Relaxed structures: amorphous Si75Mg25 oxynitride with 27% N

A learned potential made each cell by melting and quenching, and DFT then relaxed it at 0 K.

A cell of the glass, with its volume free (Mg10N16O44Si29), relaxed in r2SCAN+rVV10:
99
Lattice="10.5578 0 0 0 10.5578 0 0 0 10.5578" pbc="T T T"
O 2.233 6.166 0.164
O 0.182 8.061 0.237
Si 5.625 3.866 0.315
O 0.182 2.101 0.635
O 7.091 4.181 0.866
N 8.259 8.52 0.869
O 2.586 8.621 0.905
Si 3.585 10.024 0.867
Mg 0.682 0.316 1.025
Si 8.694 10.218 1.043
O 7.318 0.478 1.256
O 8.936 6.079 1.303
Si 9.71 7.513 1.413
N 5.062 9.416 1.427
O 4.576 3.949 1.615
Mg 6.254 7.76 1.693
N 2.58 0.456 1.863
Mg 2.892 5.279 1.947
Mg 0.219 3.325 2.144
Si 6.074 10.507 2.177
O 9.719 10.505 2.261
O 5.292 1.322 2.452
O 1.058 4.996 2.606
Mg 7.634 4.981 2.614
Si 5.008 2.849 2.798
N 0.182 7.615 2.76
Mg 2.215 8.219 2.916
O 3.581 6.742 3.04
O 6.138 6.331 3.094
O 9.112 3.305 3.235
Si 2.56 1.376 3.291
O 6.358 3.41 3.511
Si 0.271 6.123 3.516
O 6.693 9.659 3.47
N 1.042 2.053 3.681
N 3.579 2.775 3.659
Mg 9.548 1.245 3.768
O 9.281 5.69 4.003
Si 4.807 6.352 4.068
O 3.014 0.37 4.546
Si 9.189 4.168 4.658
N 7.672 1.223 4.784
O 1.284 6.242 4.81
O 4.393 4.962 4.851
Si 7.297 10.173 4.93
Si 6.862 2.692 5.013
O 2.372 8.527 5.053
O 0.474 10.072 5.112
Si 1.1 2.783 5.237
Si 3.979 3.41 5.217
O 0.117 4.04 5.265
O 4.939 7.414 5.312
O 8.63 9.26 5.316
Si 2.083 10.078 5.506
O 5.356 2.675 5.743
N 7.902 3.843 5.65
Si 1.623 7.312 5.93
O 6.339 9.735 6.144
O 0.25 1.754 6.183
N 2.548 3.139 6.163
Si 9.984 9.35 6.156
N 0.162 7.896 6.688
O 2.855 6.888 6.9
Si 4.413 7.431 6.856
N 2.136 10.485 7.172
O 9.791 5.373 7.364
Si 0.688 0.878 7.475
Mg 8.497 3.99 7.542
O 9.911 10.407 7.488
O 5.369 6.419 7.694
N 4.491 8.953 7.695
Si 6.002 9.838 7.715
Si 2.49 3.004 7.917
Si 10.117 6.797 7.894
O 3.908 2.387 8.3
N 6.129 0.807 8.359
Si 3.14 9.743 8.43
N 1.147 2.075 8.6
O 2.399 4.452 8.65
O 7.254 9.159 8.646
O 7.371 4.963 8.783
Mg 8.186 0.766 8.864
O 9.054 2.562 8.939
O 0.894 6.638 8.881
O 8.975 7.36 8.912
Si 6.074 5.857 9.013
O 2.132 8.658 9.05
Si 4.83 1.403 9.206
Si 1.357 5.234 9.59
Si 10.511 2.736 9.714
N 3.704 0.14 9.763
Si 7.825 8.111 9.751
O 5.008 5.004 9.895
N 0.072 4.374 10.125
O 6.55 7.084 10.063
O 9.413 0.032 10.216
Mg 8.627 4.869 10.349
Si 1.697 7.751 10.31
O 5.414 2.358 10.386

A cell of the glass, with its volume free (Mg9N16O43Si29), relaxed in r2SCAN+rVV10:
97
Lattice="10.7203 0 0 0 10.7203 0 0 0 10.7203" pbc="T T T"
O 5.995 6.364 0.172
Si 9.883 10.593 0.369
O 1.114 3.646 0.489
Si 6.142 7.9 0.674
O 0.773 10.125 0.692
O 10.299 1.427 0.754
Si 9.302 4.379 0.943
O 10.126 5.853 0.904
O 4.62 8.326 0.853
O 7.746 4.734 1.079
O 1.966 7.68 1.153
Si 0.405 2.592 1.52
Mg 4.587 0.38 1.646
O 9.006 10.001 1.563
O 6.426 10.694 1.705
Si 3.367 8.283 1.843
O 7.107 8.174 1.947
Si 7.557 9.735 2.224
Mg 1.67 0.191 2.344
N 9.841 3.483 2.273
O 3.19 9.795 2.305
Mg 0.504 6.615 2.372
O 1.517 2.143 2.591
O 0.099 8.362 2.971
O 4.23 1.662 3.113
O 3.725 7.262 3.055
Mg 2.998 3.287 3.466
O 6.985 6.007 3.724
N 1.931 5.379 3.814
O 7.885 9.96 3.839
Si 9.459 3.229 3.927
O 10.019 5.862 3.959
O 0.917 10.621 4.082
O 9.301 1.62 4.242
O 6.757 1.678 4.239
Si 2.9 6.691 4.315
Si 0.486 9.102 4.29
Si 5.152 1.968 4.418
Si 8.369 5.823 4.473
Si 7.962 0.684 4.641
O 4.747 3.549 4.62
O 8.348 4.134 4.645
O 0.169 3.53 4.767
Si 0.568 5.146 4.839
Mg 5.726 5.193 4.946
O 1.946 7.979 4.869
Mg 0.62 1.463 5.204
O 3.998 6.393 5.491
O 4.824 1.005 5.696
O 8.381 6.836 5.717
N 10.509 8.834 5.798
Mg 8.492 8.793 5.924
O 8.196 0.1 6.109
N 0.741 5.949 6.333
Si 0.904 7.701 6.257
N 2.278 1.696 6.357
Si 3.756 1.111 6.919
O 5.929 5.75 6.928
O 10.53 1.776 7.044
Si 4.444 6.309 7.14
O 8.84 4.643 7.491
Mg 7.816 6.333 7.498
Mg 9.174 0.685 7.632
N 1.879 7.725 7.616
Si 1.275 1.887 7.706
O 8.057 8.447 7.842
N 3.235 5.313 7.885
Si 1.612 6.006 7.875
O 4.458 7.77 7.869
N 3.551 10.378 7.858
N 4.228 2.317 8.122
Si 3.159 8.738 8.191
O 8.023 2.186 8.406
N 1.576 3.374 8.541
O 6.619 10.662 8.521
Si 3.303 3.737 8.575
Si 8.409 3.768 8.709
O 1.384 0.785 8.948
Si 7.6 9.411 9.023
O 6.977 4.383 9.311
N 0.611 5.724 9.271
Si 2.823 0.092 9.43
Si 7.301 1.115 9.427
Si 0.547 4.055 9.706
N 8.723 10.701 9.707
Si 4.609 2.148 9.835
O 8.463 6.392 9.763
N 2.579 9.139 9.771
N 9.572 3.752 10.034
O 4.027 3.698 10.087
Si 10.096 6.659 10.101
N 10.456 8.247 10.166
O 6.793 8.67 10.16
O 6.208 1.932 10.277
Si 7.228 5.475 10.457
N 3.72 0.933 10.578
Si 1.241 8.687 10.696

A cell of the glass, with its volume free (Mg10N16O44Si29), relaxed in r2SCAN+rVV10:
99
Lattice="10.5353 0 0 0 10.5353 0 0 0 10.5353" pbc="T T T"
O 5.221 0.404 0.086
O 8.928 8.712 0.076
O 7.493 4.607 0.367
Si 8.636 10.259 0.475
O 1.409 5.861 0.631
O 10.034 0.371 0.907
Si 2.911 5.445 0.948
N 3.049 1.636 1.011
Mg 10.488 2.367 1.009
Si 3.775 3.19 1.025
O 3.807 6.779 1.012
O 5.378 3.048 1.136
Mg 0.563 9.01 1.247
O 9.872 4.597 1.458
Si 6.53 4.142 1.61
O 6.161 8.009 1.693
O 7.646 10.244 1.792
O 3.081 4.297 2.14
O 5.704 5.458 2.107
Si 5.009 6.934 2.122
O 10.284 7.451 2.107
Si 2.277 1.16 2.532
Si 10.092 5.92 2.535
O 1.694 10.165 2.591
O 1.188 2.348 2.671
Si 6.76 9.142 2.676
N 7.293 3.228 2.801
Mg 6.868 1.272 3.036
O 5.668 10.177 3.268
O 4.248 7.437 3.442
O 0.733 5.436 3.53
N 8.616 5.676 3.488
O 3.476 1.205 3.718
Mg 1.939 3.954 3.823
Si 8.14 4.061 3.945
N 7.727 8.508 3.949
Mg 3.997 9.428 3.991
Si 7.696 6.826 4.434
Mg 0.787 9.81 4.421
O 9.557 3.289 4.453
O 3.908 3.743 4.499
N 8.185 0.844 4.57
O 6.254 6.265 4.683
Mg 4.429 5.778 4.811
Si 3.873 2.214 5.033
O 0.311 1.009 5.145
Si 8.267 9.736 5.069
Si 9.458 1.803 5.227
O 2.384 9.151 5.172
Mg 10.345 5.18 5.262
O 7.465 4.068 5.49
N 9.745 9.179 5.726
O 2.492 2.034 5.918
N 1.553 4.555 5.984
N 8.577 6.55 5.954
N 5.057 1.714 6.132
O 4.65 9.139 6.05
N 3.269 6.721 6.199
Si 3.181 8.375 6.338
O 7.167 9.838 6.332
Mg 7.059 1.508 6.437
O 0.533 6.968 6.616
Si 9.632 7.749 6.616
Si 8.025 5.064 6.668
Si 1.886 6.011 6.787
Si 2.067 3.255 6.895
Mg 10.509 0.317 7.023
N 9.061 1.878 6.959
Si 5.936 9.066 7.027
O 9.439 4.468 7.248
O 6.153 7.514 7.297
Si 4.55 2.132 7.703
N 3.612 3.609 7.694
O 6.94 5.112 7.845
O 0.889 2.688 7.86
O 2.769 8.774 7.864
Si 9.808 3.011 8.053
O 9.102 8.112 8.11
O 5.809 9.822 8.439
O 6.055 1.915 8.489
N 1.96 5.734 8.525
Si 6.191 6.413 8.466
O 0.696 10.285 8.621
O 3.618 1.22 8.761
Si 3.483 4.893 8.796
O 4.725 5.957 8.877
Si 1.804 9.269 9.042
Si 6.249 0.531 9.376
O 7.127 7.069 9.619
Si 8.698 7.492 9.553
N 9.613 3.205 9.737
Si 0.875 6.367 9.714
O 7.785 0.467 9.845
N 9.682 6.109 9.785
O 1.063 8.013 9.848
Si 3.628 0.625 10.285
N 3.397 4.28 10.343
O 2.723 9.818 10.301
Si 9.099 4.603 10.513

A cell of the glass, with its volume free (Mg10N16O44Si29), relaxed in r2SCAN+rVV10:
99
Lattice="10.6003 0 0 0 10.6003 0 0 0 10.6003" pbc="T T T"
Si 2.743 6.79 0.224
O 9.917 4.858 0.393
O 3.327 8.27 0.368
O 7.432 8.984 0.388
Mg 0.439 3.203 0.651
Si 10.397 6.319 0.923
O 9 7.149 0.896
O 10.29 1.179 0.954
Si 2.589 9.627 0.982
N 3.7 0.323 1.088
Si 7.31 2.172 1.406
N 3.046 5.705 1.394
O 5.795 1.701 1.597
O 7.513 3.781 1.664
Si 8.336 8.49 1.656
O 5.731 5.609 2.044
N 9.587 9.485 2.195
Si 9.624 0.54 2.373
Si 4.689 0.799 2.432
O 8.19 1.285 2.417
O 1.092 3.409 2.442
O 0.431 6.568 2.373
Si 4.213 5.873 2.558
O 2.409 9.153 2.622
Si 6.781 4.666 2.824
O 7.335 8.01 2.84
Mg 1.703 5.193 2.969
Mg 0.506 8.411 3.2
N 5.096 9.992 3.213
O 10.596 1.19 3.505
O 4.002 1.951 3.454
N 4.093 7.184 3.638
Si 3.887 8.894 3.573
Si 0.327 2.781 3.726
O 6.014 3.574 3.733
O 9.512 3.613 3.709
N 3.637 4.79 3.87
N 7.752 5.604 3.909
Si 4.474 3.313 4.207
Si 7.615 7.303 4.269
O 9.123 7.824 4.704
Si 8.795 4.573 4.767
Si 3.372 6.211 4.943
O 0.441 9.451 4.926
N 1.708 6.646 5.034
O 1.079 3.019 5.115
O 3.735 9.099 5.173
Mg 5.793 9.799 5.201
O 7.287 0.449 5.288
O 6.674 7.743 5.506
O 9.882 5.37 5.676
O 4.511 3.219 5.83
O 8.045 3.595 5.816
Si 9.845 8.8 5.784
Mg 1.995 8.756 5.854
Mg 1.118 1.307 6.139
Si 0.575 6.26 6.238
Si 8.437 0.739 6.324
O 9.761 1.638 6.312
N 4.005 5.924 6.538
O 2.317 0.013 6.741
O 9.027 9.813 6.709
O 0 7.753 6.842
Mg 10.55 3.522 6.985
Si 4.676 4.37 6.997
O 5.057 10.421 7.167
Si 7.48 3.507 7.331
Mg 6.653 6.806 7.331
N 6.263 4.617 7.532
N 0.901 5.365 7.595
Si 3.455 9.908 7.607
N 7.46 1.571 7.717
O 1.427 2.434 7.747
N 2.766 8.316 7.707
Si 3.848 7.049 7.898
Si 6.194 0.406 8.244
O 3.741 3.785 8.188
O 5.267 7.466 8.418
N 8.786 3.667 8.459
O 7.102 9.729 8.598
Si 2.461 3.025 8.771
O 8.064 7.214 8.841
Mg 0.981 8.508 8.977
Si 8.606 2.08 9.063
Si 1.453 5.542 9.097
O 3.47 10.347 9.146
O 9.959 1.176 9.167
O 3.09 6.16 9.226
O 5.475 1.175 9.478
Si 8.02 8.725 9.48
Mg 8.515 5.383 9.636
O 9.584 9.332 9.597
O 1.566 4.053 9.772
O 3.004 2.139 9.99
Si 3.999 0.89 10.132
Si 10.438 0.041 10.312
N 1.013 6.747 10.285
O 7.843 1.971 10.481
N 1.255 9.843 10.575

A cell of the glass, with its volume free (Mg9N16O43Si29), relaxed in r2SCAN+rVV10:
97
Lattice="10.7095 0 0 0 10.7095 0 0 0 10.7095" pbc="T T T"
O 10.238 1.757 0.018
O 8.074 3.387 0.104
O 2.126 5.847 0.131
O 5.318 1.265 0.176
O 6.524 5.338 0.16
N 10.326 6.916 0.179
O 7.358 7.818 0.264
O 3.724 9.803 0.397
Si 6.15 6.826 0.734
Si 3.914 0.748 0.788
Si 7.312 4.28 1.232
Mg 2.026 8.949 1.195
O 9.406 9.355 1.219
Si 2.317 5.884 1.743
Si 9.954 6.14 1.715
N 8.609 5.093 2.08
O 6.276 3.572 2.155
O 2.717 7.43 2.208
O 6.039 6.843 2.332
O 3.807 0.717 2.361
O 3.516 5.022 2.359
N 0.739 5.636 2.408
O 1.171 1.584 2.697
O 9.428 7.372 2.736
Si 9.952 8.935 2.699
N 0.842 9.439 2.896
Mg 4.331 6.58 3.288
Mg 4.897 3.891 3.495
Si 1.1 0.234 3.698
N 9.431 2.846 3.653
Si 8.727 4.397 3.703
Mg 7.468 6.747 3.682
Si 0.419 2.536 3.794
Si 3.783 0.959 4.038
Si 0.729 5.39 4.111
O 9.274 9.373 4.093
O 4.207 8.28 4.18
Mg 2.242 8.374 4.204
O 3.97 2.476 4.34
O 1.261 3.833 4.255
O 6.786 8.943 4.311
N 7.323 4.742 4.492
O 9.858 5.34 4.483
N 2.489 0.003 4.618
O 5.106 0.134 4.623
O 7.883 0.684 4.731
Si 5.243 9.285 4.76
N 0.033 1.062 4.851
Si 9.126 1.722 4.916
O 4.626 5.425 4.852
Si 8.028 9.824 4.949
O 1.39 6.603 4.964
O 7.096 6.867 5.848
Si 7.238 5.151 6.11
N 8.795 2.479 6.375
Si 4.519 5.184 6.446
O 2.549 8.594 6.419
O 5.343 8.846 6.467
Mg 1.526 10.496 6.512
N 8.059 9.314 6.602
O 0.51 3.824 6.837
O 3.076 4.494 6.768
O 8.706 5.143 6.931
Mg 1.015 7.267 6.862
Si 6.885 8.094 6.857
Si 9.626 3.805 7.123
N 5.996 4.621 7.129
O 0.066 9.047 7.073
O 4.263 6.653 7.205
Si 3.869 8.17 7.204
Si 1.79 4.382 7.734
Si 9.395 9.567 7.705
Si 8.507 1.758 7.938
O 9.554 0.464 8.018
O 1.761 0.718 8.231
N 1.111 5.831 8.385
O 6.836 7.633 8.384
O 4.35 1.204 8.547
N 7.003 1.654 8.617
N 9.226 3.172 8.643
O 3.731 8.771 8.687
O 2.322 3.22 8.788
Si 2.839 1.687 8.946
Mg 6.895 3.812 8.853
Si 5.783 0.836 9.341
N 8.983 8.955 9.264
Si 7.338 8.659 9.593
N 6.047 9.809 9.603
Mg 0.52 0.497 9.773
Si 0.705 5.774 10.023
Si 4.615 8.937 10.022
Si 9.638 3.138 10.29
O 0.776 9.34 10.379
O 2.692 1.379 10.594
O 10.614 4.423 10.553
Si 10.047 8.601 10.598
O 4.859 7.478 10.681

A cell of the glass, with its volume free (Mg10N16O44Si29), relaxed in r2SCAN+rVV10:
99
Lattice="10.598 0 0 0 10.598 0 0 0 10.598" pbc="T T T"
N 9.446 0.645 0.017
N 0.073 3.414 0.055
N 1.605 0.812 0.633
Si 3.038 1.71 0.627
Si 10.565 1.736 0.628
O 4.286 0.699 0.88
O 6.544 3.667 0.894
Si 5.917 0.493 1.009
Mg 4.645 4.566 0.991
Si 0.172 4.931 1.024
Si 1.68 9.689 0.968
O 3.813 6.346 1.098
O 3.092 8.891 1.089
Mg 9.762 9.609 1.212
Si 8.189 6.45 1.292
O 8.444 8.097 1.48
O 3.198 3.112 1.567
O 6.399 9.685 1.625
N 9.456 5.565 1.952
Si 3.519 7.619 2.035
O 6.767 6.3 2.11
O 6.285 1.509 2.245
O 10.284 1.854 2.24
O 0.837 9.55 2.335
Si 6.524 3.091 2.4
N 1.127 4.77 2.377
Si 7.624 9.152 2.509
O 4.897 8.035 2.702
Si 2.338 3.768 2.909
O 5.254 4 2.943
O 8.774 10.166 2.882
Si 6.064 7.14 3.326
O 2.507 7.414 3.285
O 1.832 2.395 3.613
Si 10.142 5.287 3.601
Si 0.195 2.197 3.744
O 7.482 3.108 3.719
N 7.097 8.374 3.945
N 3.124 4.799 4.092
Mg 1.362 10.008 4.113
N 10.056 3.631 4.233
Si 4.814 4.692 4.382
O 5.388 6.227 4.444
Si 2.205 6.267 4.423
O 0.591 6.226 4.491
N 8.613 5.653 4.577
Si 8.489 4.008 4.756
Mg 9.028 10.371 4.798
N 0.077 0.893 4.867
O 4.879 9.744 4.945
O 4.417 1.92 5.156
Si 6.429 9.427 5.172
O 7.202 0.24 5.291
Mg 6.382 2.095 5.269
O 5.649 4.052 5.578
O 2.382 9.797 5.648
O 2.674 6.765 5.901
Mg 8.328 7.162 5.86
O 9.337 8.868 6.096
O 8.035 3.229 6.151
Si 3.848 9.822 6.207
Si 0.564 1.202 6.493
Si 3.649 1.916 6.527
O 6.66 8.427 6.462
O 2.069 1.767 6.608
O 10.368 2.474 7.101
O 4.247 0.529 7.271
Si 3.243 7.276 7.318
N 4.275 8.63 7.289
Mg 5.435 4.552 7.386
O 3.947 3.238 7.518
O 0.245 10.518 7.463
Si 8.924 3.011 7.556
O 4.712 6.326 7.553
Si 9.768 9.288 7.614
O 7.352 6.587 7.711
Si 5.848 7.625 7.696
N 9.316 4.57 8.311
O 10.364 7.944 8.336
N 8.08 1.965 8.482
O 1.608 4.091 8.456
O 8.488 9.812 8.505
N 2.392 7.221 8.737
O 6.679 4.415 8.807
Si 7.902 5.474 8.826
Si 3.096 3.646 8.897
Mg 5.184 10.02 8.873
Si 0.199 4.444 9.234
O 5.7 8.067 9.272
Si 8.241 0.59 9.421
Si 0.884 7.423 9.435
O 3.204 2.258 9.712
O 4.024 4.7 9.675
Mg 6.777 2.755 9.77
Mg 4.094 6.731 9.79
N 6.525 0.63 10.038
N 0.416 5.9 10.17
O 8.025 6.147 10.305
O 0.776 8.712 10.553
